Relaxed surfaces of ZnGa5Ni6 (P6/mmm)

Miller indices refer to the conventional cell with roughly a = 4.9 Å, c = 8.0 Å. A slab's termination, or an adsorbate's site, needn't be the most stable one. Unless it was free, the lattice is the bulk crystal's, which may come from another functional.

A (0001) slab (10 Ga, 12 Ni and 2 Zn atoms), relaxed in r2SCAN with the first 12 atoms held:
24
Lattice="4.9332 0 0 -2.4666 4.2723 0 0 0 27.7829" pbc="T T F"
Ga 0 0 5.592
Ni 2.467 0 5.811
Ni -1.233 2.136 5.811
Ni 1.233 2.136 5.811
Ga 2.467 1.424 7.721
Ga 0 2.848 7.721
Zn 0 0 9.689
Ni 2.467 0 9.689
Ni -1.233 2.136 9.689
Ni 1.233 2.136 9.689
Ga 2.467 1.424 11.646
Ga 0 2.848 11.646
Ga 0 0 13.637
Ni 2.467 0 13.631
Ni -1.233 2.136 13.631
Ni 1.233 2.136 13.631
Ga 2.467 1.424 15.626
Ga 0 2.848 15.626
Ni 2.467 0 17.584
Ni -1.233 2.136 17.584
Ni 1.233 2.136 17.584
Zn 0 0 17.665
Ga 2.467 1.424 19.554
Ga 0 2.848 19.554

A (0001) slab with H added as an adsorbate (30 Ga, 1 H, 36 Ni and 6 Zn atoms), relaxed in r2SCAN with the first 36 atoms held:
73
Lattice="0 8.5446 0 -7.3998 4.2723 0 0 0 27.7829" pbc="T T F"
Ga -2.467 1.424 5.727
Ga -4.933 2.848 5.727
Ga 0 2.848 5.727
Ga -4.933 5.696 5.727
Ga 0 5.696 5.727
Ga -2.467 7.12 5.727
Zn 0 0 7.612
Zn -2.467 4.272 7.612
Zn -4.933 8.545 7.612
Ni -3.7 2.136 7.694
Ni -1.233 2.136 7.694
Ni -4.933 4.272 7.694
Ni 0 4.272 7.694
Ni -6.167 6.408 7.694
Ni -3.7 6.408 7.694
Ni -1.233 6.408 7.694
Ni -2.467 8.545 7.694
Ni -6.167 10.681 7.694
Ga -2.467 1.424 9.655
Ga -4.933 2.848 9.655
Ga 0 2.848 9.655
Ga -4.933 5.696 9.655
Ga 0 5.696 9.655
Ga -2.467 7.12 9.655
Ga 0 0 11.646
Ni -3.7 2.136 11.646
Ni -1.233 2.136 11.646
Ni -4.933 4.272 11.646
Ga -2.467 4.272 11.646
Ni 0 4.272 11.646
Ni -6.167 6.408 11.646
Ni -3.7 6.408 11.646
Ni -1.233 6.408 11.646
Ga -4.933 8.545 11.646
Ni -2.467 8.545 11.646
Ni -6.167 10.681 11.646
Ga -2.467 1.424 13.633
Ga -4.93 2.846 13.632
Ga -0.003 2.846 13.632
Ga -4.933 5.696 13.634
Ga 0 5.696 13.634
Ga -2.467 7.124 13.632
Ni -3.698 2.135 15.605
Ni -1.235 2.135 15.605
Zn -7.399 4.272 15.65
Ni -4.933 4.27 15.601
Zn -2.467 4.273 15.65
Ni 0 4.27 15.601
Ni -6.169 6.409 15.601
Ni -3.698 6.41 15.601
Ni -1.235 6.41 15.601
Zn -4.934 8.544 15.65
Ni -2.467 8.547 15.605
Ni -6.164 10.681 15.601
Ga -2.467 1.424 17.58
Ga -4.918 2.839 17.569
Ga -0.015 2.839 17.569
Ga -4.933 5.696 17.556
Ga 0 5.696 17.556
Ga -2.467 7.138 17.569
Ni -3.707 2.14 19.534
Ni -1.227 2.14 19.534
Ni -4.927 4.272 19.46
Ni -0.007 4.272 19.46
Ni -6.17 6.403 19.46
Ni -3.703 6.414 19.46
Ni -1.23 6.414 19.46
Ni -2.467 8.537 19.534
Ni -6.163 10.675 19.46
Ga -7.383 4.262 19.682
Ga -2.467 4.292 19.682
Ga -4.951 8.535 19.682
H -2.467 1.424 20.405

A (0001) slab with Cl added as an adsorbate (1 Cl, 30 Ga, 36 Ni and 6 Zn atoms), relaxed in r2SCAN with the first 36 atoms held:
73
Lattice="0 8.5446 0 -7.3998 4.2723 0 0 0 27.7829" pbc="T T F"
Ga -2.467 1.424 5.727
Ga -4.933 2.848 5.727
Ga 0 2.848 5.727
Ga -4.933 5.696 5.727
Ga 0 5.696 5.727
Ga -2.467 7.12 5.727
Zn 0 0 7.612
Zn -2.467 4.272 7.612
Zn -4.933 8.545 7.612
Ni -3.7 2.136 7.694
Ni -1.233 2.136 7.694
Ni -4.933 4.272 7.694
Ni 0 4.272 7.694
Ni -6.167 6.408 7.694
Ni -3.7 6.408 7.694
Ni -1.233 6.408 7.694
Ni -2.467 8.545 7.694
Ni -6.167 10.681 7.694
Ga -2.467 1.424 9.655
Ga -4.933 2.848 9.655
Ga 0 2.848 9.655
Ga -4.933 5.696 9.655
Ga 0 5.696 9.655
Ga -2.467 7.12 9.655
Ga 0 0 11.646
Ni -3.7 2.136 11.646
Ni -1.233 2.136 11.646
Ni -4.933 4.272 11.646
Ga -2.467 4.272 11.646
Ni 0 4.272 11.646
Ni -6.167 6.408 11.646
Ni -3.7 6.408 11.646
Ni -1.233 6.408 11.646
Ga -4.933 8.545 11.646
Ni -2.467 8.545 11.646
Ni -6.167 10.681 11.646
Ga -2.462 1.422 13.631
Ga -4.933 2.848 13.624
Ga 0 2.848 13.642
Ga -4.933 5.701 13.631
Ga -0.004 5.694 13.631
Ga -2.467 7.12 13.642
Zn -0.003 0.002 15.618
Ni -3.708 2.141 15.595
Ni -1.242 2.134 15.604
Ni -4.933 4.263 15.595
Zn -2.463 4.274 15.618
Ni -6.161 6.401 15.604
Ni -3.706 6.401 15.604
Ni -1.224 6.407 15.604
Zn -4.933 8.541 15.618
Ni -7.397 8.553 15.604
Ni -2.47 8.553 15.604
Ni -6.158 10.686 15.595
Ga 0 2.848 17.543
Ga -2.467 7.12 17.543
Ga -2.511 1.45 17.571
Ga -4.933 2.848 17.602
Ga -4.933 5.645 17.571
Ga -7.355 9.994 17.571
Ni -1.234 2.148 19.449
Ni -6.177 6.402 19.449
Ni -3.69 6.402 19.449
Ni -1.233 6.42 19.449
Ni -7.389 8.539 19.449
Ni -2.477 8.539 19.449
Ni -3.681 2.125 19.55
Ni -4.933 4.295 19.55
Ni -6.186 10.67 19.55
Ga -0.041 0.023 19.606
Ga -2.426 4.296 19.606
Ga -4.933 8.498 19.606
Cl -4.933 2.848 21.351

A (0001) slab (30 Ga, 36 Ni and 6 Zn atoms), relaxed in r2SCAN with the first 36 atoms held:
72
Lattice="0 8.5446 0 -7.3998 4.2723 0 0 0 27.7829" pbc="T T F"
Ga 0 0 5.592
Ga -2.467 4.272 5.592
Ga -4.933 8.545 5.592
Ni -3.7 2.136 5.811
Ni -1.233 2.136 5.811
Ni -4.933 4.272 5.811
Ni 0 4.272 5.811
Ni -6.167 6.408 5.811
Ni -3.7 6.408 5.811
Ni -1.233 6.408 5.811
Ni -2.467 8.545 5.811
Ni -6.167 10.681 5.811
Ga -2.467 1.424 7.721
Ga -4.933 2.848 7.721
Ga 0 2.848 7.721
Ga -4.933 5.696 7.721
Ga 0 5.696 7.721
Ga -2.467 7.12 7.721
Zn 0 0 9.689
Ni -3.7 2.136 9.689
Ni -1.233 2.136 9.689
Ni -4.933 4.272 9.689
Zn -2.467 4.272 9.689
Ni 0 4.272 9.689
Ni -6.167 6.408 9.689
Ni -3.7 6.408 9.689
Ni -1.233 6.408 9.689
Zn -4.933 8.545 9.689
Ni -2.467 8.545 9.689
Ni -6.167 10.681 9.689
Ga -2.467 1.424 11.646
Ga -4.933 2.848 11.646
Ga 0 2.848 11.646
Ga -4.933 5.696 11.646
Ga 0 5.696 11.646
Ga -2.467 7.12 11.646
Ga 0 0 13.643
Ni -3.7 2.136 13.632
Ni -1.232 2.136 13.636
Ni -4.932 4.273 13.636
Ga -2.466 4.272 13.645
Ni 0.001 4.271 13.636
Ni -6.166 6.408 13.635
Ni -3.7 6.407 13.636
Ni -1.233 6.408 13.632
Ga -4.933 8.544 13.643
Ni -2.467 8.544 13.633
Ni -6.166 10.681 13.633
Ga -2.467 1.425 15.627
Ga -4.933 2.848 15.627
Ga -4.94 5.7 15.635
Ga 0 5.696 15.627
Ga -7.396 7.118 15.634
Ga -2.466 7.12 15.627
Ni -3.7 2.137 17.587
Ni -1.236 2.133 17.589
Ni -4.934 4.269 17.589
Ni -6.167 6.408 17.608
Ni -3.697 6.411 17.589
Ni -1.234 6.408 17.587
Ni -7.398 8.548 17.589
Ni -2.467 8.544 17.587
Ni -6.166 10.681 17.587
Zn 0 0 17.683
Zn -2.466 4.272 17.67
Zn -4.933 8.545 17.683
Ga -0.037 2.87 19.562
Ga -4.898 5.676 19.562
Ga -0.001 5.709 19.569
Ga -2.455 7.127 19.569
Ga -2.478 9.963 19.569
Ga -4.934 11.38 19.569
